Relaxed structures: P4mm BaTiO3(100) on F-43m BN(100)

4 cells of BaTiO3(100) on 10 of BN(100), with [001] along [02-1]; the film is strained by +1.5% and +0.0% in the plane and +0.7% along its normal. The learned potential PET-MAD placed the film on the substrate, for up to three pairs of terminations. DFT then relaxed up to 6 Å on each side of the interface, with the rest of the substrate held and the rest of the film rigid, and the same atoms of each slab alone.

The strained slab of P4mm BaTiO3(100) alone (20 Ba, 60 O and 20 Ti atoms), relaxed in r2SCAN+rVV10:
100
Lattice="-2.5531 7.6592 0 -7.6592 -2.5531 0 0 0 32" pbc="T T F"
O -7.996 -0.648 7.112
O -4.165 0.628 7.112
O -6.761 1.82 7.112
O -2.931 3.098 7.112
O -9.271 3.181 7.112
O -5.443 4.458 7.112
O -8.037 5.651 7.112
O -4.208 6.927 7.112
Ti -6.335 0.064 7.224
Ti -2.505 1.342 7.224
Ti -7.611 3.895 7.224
Ti -3.782 5.171 7.224
Ba -8.802 1.298 9
Ba -4.972 2.574 9
Ba -10.078 5.127 9
Ba -6.249 6.404 9
O -6.172 -0.016 9.091
O -2.342 1.26 9.091
O -7.449 3.813 9.091
O -3.619 5.09 9.091
O -8.056 -0.628 11.068
Ti -6.343 0.067 11.09
O -4.227 0.649 11.068
Ti -2.514 1.343 11.09
O -6.816 1.858 11.066
O -2.987 3.134 11.066
O -9.333 3.202 11.068
Ti -7.62 3.896 11.09
O -5.503 4.478 11.068
Ti -3.79 5.173 11.09
O -8.093 5.687 11.066
O -4.263 6.964 11.066
Ba -8.813 1.291 13.012
Ba -4.984 2.567 13.012
Ba -10.09 5.12 13.012
Ba -6.26 6.397 13.012
O -6.187 0.003 13.068
O -2.357 1.279 13.068
O -7.463 3.832 13.068
O -3.634 5.109 13.068
O -8.06 -0.616 15.043
Ti -6.333 0.049 14.977
O -4.23 0.66 15.043
Ti -2.504 1.325 14.977
O -6.815 1.888 15.043
O -9.336 3.213 15.043
O -2.985 3.164 15.043
Ti -7.61 3.878 14.977
O -5.507 4.49 15.043
Ti -3.78 5.155 14.977
O -8.091 5.717 15.043
O -4.262 6.994 15.043
Ba -8.813 1.291 17.014
Ba -4.984 2.567 17.014
Ba -10.09 5.12 17.014
Ba -6.26 6.397 17.014
O -6.187 0.003 17.07
O -2.357 1.279 17.07
O -7.463 3.832 17.07
O -3.634 5.109 17.07
O -8.06 -0.616 19.046
Ti -6.333 0.049 18.979
O -4.23 0.66 19.046
Ti -2.504 1.325 18.979
O -6.815 1.888 19.045
O -9.336 3.213 19.046
O -2.985 3.164 19.045
Ti -7.61 3.878 18.979
O -5.507 4.49 19.046
Ti -3.78 5.155 18.979
O -8.091 5.717 19.045
O -4.262 6.994 19.045
O -6.171 -0.005 20.999
Ba -8.807 1.302 20.974
O -2.341 1.271 20.999
Ba -4.978 2.579 20.974
O -7.448 3.824 20.999
Ba -10.084 5.132 20.974
O -3.618 5.101 20.999
Ba -6.254 6.409 20.974
O -8.079 -0.622 23.002
Ti -6.31 0.056 23.001
O -4.249 0.654 23.002
Ti -2.481 1.332 23.001
O -6.828 1.885 23.005
O -9.355 3.207 23.002
O -2.999 3.161 23.005
Ti -7.587 3.885 23.001
O -5.526 4.484 23.002
Ti -3.757 5.162 23.001
O -8.105 5.715 23.005
O -4.275 6.991 23.005
Ba -8.818 1.309 24.847
Ba -4.988 2.586 24.847
Ba -10.094 5.139 24.847
Ba -6.265 6.416 24.847
O -6.163 -0.011 24.905
O -2.333 1.265 24.905
O -7.439 3.818 24.905
O -3.61 5.095 24.905
